Relaxed structures: Fm-3m KI(100) on R-3m RbSmS2(0001)

6 cells of KI(100) on 10 of RbSmS2(0001), with [03-1] along [5-1-40]; the film is strained by +2.2% and −1.7% in the plane and +0.2% along its normal. The learned potential PET-MAD placed the film on the substrate, for up to three pairs of terminations. DFT then relaxed up to 6 Å on each side of the interface, with the rest of the substrate held and the rest of the film rigid, and the same atoms of each slab alone.

The interface (36 I, 36 K, 30 Rb, 60 S and 30 Sm atoms), relaxed in r2SCAN+rVV10:
192
Lattice="-2.0691 -10.7516 0 12.4148 -7.1677 0 0 0 56" pbc="T T F"
Rb 2.038 -10.771 6.68
Rb 10.314 -10.771 6.68
Rb -0.031 -7.187 6.68
Rb 8.245 -7.187 6.68
Rb 6.176 -3.603 6.68
S 10.354 -15.524 8.736
S 4.12 -11.955 8.699
S 0.008 -11.94 8.736
S 8.285 -11.94 8.736
S 2.051 -8.371 8.699
S 6.216 -8.356 8.736
S 10.328 -8.371 8.699
S -0.018 -4.788 8.699
S 4.147 -4.772 8.736
S 8.258 -4.787 8.699
Sm 8.29 -16.719 10.12
Sm 6.221 -13.135 10.12
Sm 4.152 -9.551 10.12
Sm 2.083 -5.967 10.12
Sm 0.013 -2.383 10.12
Sm 10.32 -13.154 10.174
Sm -0.026 -9.57 10.174
Sm 8.251 -9.57 10.174
Sm 6.181 -5.986 10.174
Sm 4.112 -2.402 10.174
S 4.152 -14.325 11.597
S 8.258 -14.344 11.593
S 6.189 -10.76 11.593
S 2.083 -10.741 11.597
S 10.359 -10.741 11.597
S 0.014 -7.157 11.597
S 4.119 -7.176 11.593
S 8.29 -7.157 11.597
S 12.396 -7.176 11.593
S 2.05 -3.592 11.593
Rb 10.346 -15.53 13.89
Rb 4.138 -11.946 13.89
Rb 8.277 -11.946 13.89
Rb 2.069 -8.362 13.89
Rb 6.207 -8.362 13.89
Rb 10.346 -8.362 13.89
Rb 0 -4.779 13.89
Rb 4.138 -4.778 13.89
Rb 8.277 -4.778 13.89
Rb 2.069 -1.195 13.89
S 6.207 -13.141 16.201
S 10.346 -13.141 16.201
S 0 -9.557 16.201
S 4.138 -9.557 16.201
S 8.277 -9.557 16.201
S 2.069 -5.973 16.201
S 6.207 -5.973 16.201
S 10.346 -5.973 16.201
S 0 -2.389 16.201
S 4.138 -2.389 16.201
Sm 8.277 -14.335 17.706
Sm 2.069 -10.752 17.706
Sm 6.207 -10.752 17.706
Sm 10.346 -10.752 17.706
Sm 0 -7.168 17.706
Sm 4.138 -7.168 17.706
Sm 8.277 -7.168 17.706
Sm 2.069 -3.584 17.706
Sm 6.207 -3.584 17.706
Sm 0 0 17.706
S 10.346 -15.53 19.212
S 4.138 -11.946 19.212
S 8.277 -11.946 19.212
S 2.069 -8.362 19.212
S 6.207 -8.362 19.212
S 10.346 -8.362 19.212
S 0 -4.779 19.212
S 4.138 -4.778 19.212
S 8.277 -4.778 19.212
S 2.069 -1.195 19.212
Rb 6.207 -13.141 21.523
Rb 10.346 -13.141 21.523
Rb 0 -9.557 21.523
Rb 4.138 -9.557 21.523
Rb 8.277 -9.557 21.523
Rb 2.069 -5.973 21.523
Rb 6.207 -5.973 21.523
Rb 10.346 -5.973 21.523
Rb 0 -2.389 21.523
Rb 4.138 -2.389 21.523
S 4.126 -14.326 23.827
S 8.268 -14.285 23.827
S -2.06 -10.714 23.798
S 2.067 -10.729 23.808
S 6.221 -10.731 23.833
S 10.311 -10.734 23.819
S -0.01 -7.148 23.8
S 4.147 -7.141 23.82
S 8.263 -7.145 23.816
S 2.092 -3.564 23.808
Sm 6.219 -15.497 25.319
Sm 10.327 -15.504 25.33
Sm -0.015 -11.932 25.326
Sm 4.127 -11.93 25.287
Sm 8.273 -11.934 25.346
Sm 2.065 -8.314 25.301
Sm 6.193 -8.329 25.303
Sm 10.384 -8.316 25.294
Sm 0.02 -4.74 25.301
Sm 4.103 -4.77 25.364
S 8.283 -16.693 26.767
S 2.07 -13.101 26.827
S 10.347 -13.09 26.819
S -0.002 -9.527 26.793
S 4.139 -9.542 26.815
S 2.044 -5.958 26.819
S 6.223 -5.969 26.811
S 0.005 -2.352 26.756
S 6.17 -13.099 26.899
S 8.285 -9.516 26.886
K 6.172 -10.634 28.773
Rb -0.066 -7.192 28.835
Rb 8.379 -7.007 28.846
Rb 2.025 -10.663 28.854
Rb 10.537 -10.676 28.87
Rb 6.074 -3.677 28.885
I 8.191 -10.914 31.797
I 9.43 -15.771 31.886
I 3.19 -12.328 31.869
I 6.727 -6.021 31.916
K 3.416 -4.598 31.87
I 0.316 -2.69 31.937
I 1.608 -7.514 32.004
K 6.445 -13.857 32.089
K 0.003 -10.519 32.17
K 11.089 -12.831 32.314
K 9.744 -7.906 32.286
K 3.217 -12.119 35.427
K 6.569 -6.171 35.443
I 3.498 -4.353 35.412
K 9.396 -15.726 35.507
I 6.319 -13.946 35.505
K 7.929 -10.891 35.463
I 0.052 -10.369 35.547
I 4.909 -9.153 35.532
K 1.867 -7.409 35.491
K 0.426 -2.612 35.516
I 11.077 -12.729 35.618
I 9.745 -7.955 35.6
I 9.384 -15.722 39.013
K 6.28 -13.931 39.013
K 11.108 -12.736 39.013
I 3.176 -12.139 39.013
I 8.004 -10.944 39.013
K 0.073 -10.347 39.013
K 4.9 -9.152 39.013
K 9.728 -7.957 39.013
I 1.797 -7.36 39.013
I 6.625 -6.166 39.013
K 3.521 -4.374 39.013
I 0.417 -2.582 39.013
K 9.384 -15.722 42.527
I 6.28 -13.931 42.527
I 11.108 -12.736 42.527
K 3.176 -12.139 42.527
K 8.004 -10.944 42.527
I 0.073 -10.347 42.527
I 4.9 -9.152 42.527
I 9.728 -7.957 42.527
K 1.797 -7.36 42.527
K 6.625 -6.166 42.527
I 3.521 -4.374 42.527
K 0.417 -2.582 42.527
I 9.387 -15.717 46.017
K 6.288 -13.927 46.041
K 11.116 -12.733 46.041
I 3.18 -12.134 46.017
I 8.008 -10.939 46.017
K 0.081 -10.344 46.041
K 4.909 -9.149 46.041
K 9.737 -7.954 46.041
I 1.801 -7.355 46.017
I 6.629 -6.16 46.017
K 3.53 -4.37 46.041
I 0.421 -2.577 46.017
K 9.387 -15.722 49.488
K 3.179 -12.138 49.488
K 8.007 -10.944 49.488
K 1.8 -7.36 49.488
K 6.628 -6.165 49.488
K 0.421 -2.581 49.488
I 6.281 -13.929 49.551
I 11.109 -12.734 49.551
I 0.073 -10.345 49.551
I 4.901 -9.15 49.551
I 9.729 -7.956 49.551
I 3.522 -4.372 49.551

The strained slab of Fm-3m KI(100) alone (36 I and 36 K atoms), relaxed in r2SCAN+rVV10:
72
Lattice="-2.0691 -10.7516 0 12.4148 -7.1677 0 0 0 30.72" pbc="T T F"
I 9.376 -15.681 6.58
K 6.275 -13.89 6.644
K 11.103 -12.696 6.644
I 3.169 -12.097 6.58
I 7.997 -10.902 6.58
K 0.068 -10.307 6.644
K 4.896 -9.112 6.644
K 9.724 -7.917 6.644
I 1.79 -7.318 6.58
I 6.617 -6.124 6.58
K 3.516 -4.334 6.644
I 0.41 -2.54 6.58
K 9.378 -15.683 10.09
I 6.272 -13.89 10.114
I 11.1 -12.696 10.114
K 3.171 -12.099 10.09
K 7.999 -10.905 10.09
I 0.065 -10.307 10.114
I 4.893 -9.112 10.114
I 9.721 -7.917 10.114
K 1.791 -7.321 10.09
K 6.62 -6.126 10.09
I 3.514 -4.333 10.114
K 0.412 -2.542 10.09
I 9.376 -15.683 13.602
K 6.272 -13.891 13.602
K 11.1 -12.697 13.602
I 3.168 -12.099 13.602
I 7.996 -10.905 13.602
K 0.065 -10.307 13.602
K 4.893 -9.113 13.602
K 9.721 -7.918 13.602
I 1.789 -7.321 13.602
I 6.617 -6.126 13.602
K 3.513 -4.334 13.602
I 0.41 -2.542 13.602
K 9.376 -15.683 17.117
I 6.272 -13.891 17.117
I 11.1 -12.697 17.117
K 3.168 -12.099 17.117
K 7.996 -10.905 17.117
I 0.065 -10.307 17.117
I 4.893 -9.113 17.117
I 9.721 -7.918 17.117
K 1.789 -7.321 17.117
K 6.617 -6.126 17.117
I 3.513 -4.334 17.117
K 0.41 -2.542 17.117
I 9.38 -15.678 20.606
K 6.281 -13.888 20.63
K 11.109 -12.693 20.63
I 3.172 -12.094 20.606
I 8 -10.9 20.606
K 0.073 -10.304 20.63
K 4.901 -9.11 20.63
K 9.729 -7.915 20.63
I 1.793 -7.316 20.606
I 6.621 -6.121 20.606
K 3.522 -4.331 20.63
I 0.414 -2.537 20.606
K 9.379 -15.683 24.077
I 6.273 -13.889 24.14
I 11.101 -12.695 24.14
K 3.172 -12.099 24.077
K 8 -10.904 24.077
I 0.066 -10.306 24.14
I 4.894 -9.111 24.14
I 9.722 -7.916 24.14
K 1.792 -7.32 24.077
K 6.62 -6.126 24.077
I 3.514 -4.332 24.14
K 0.413 -2.542 24.077
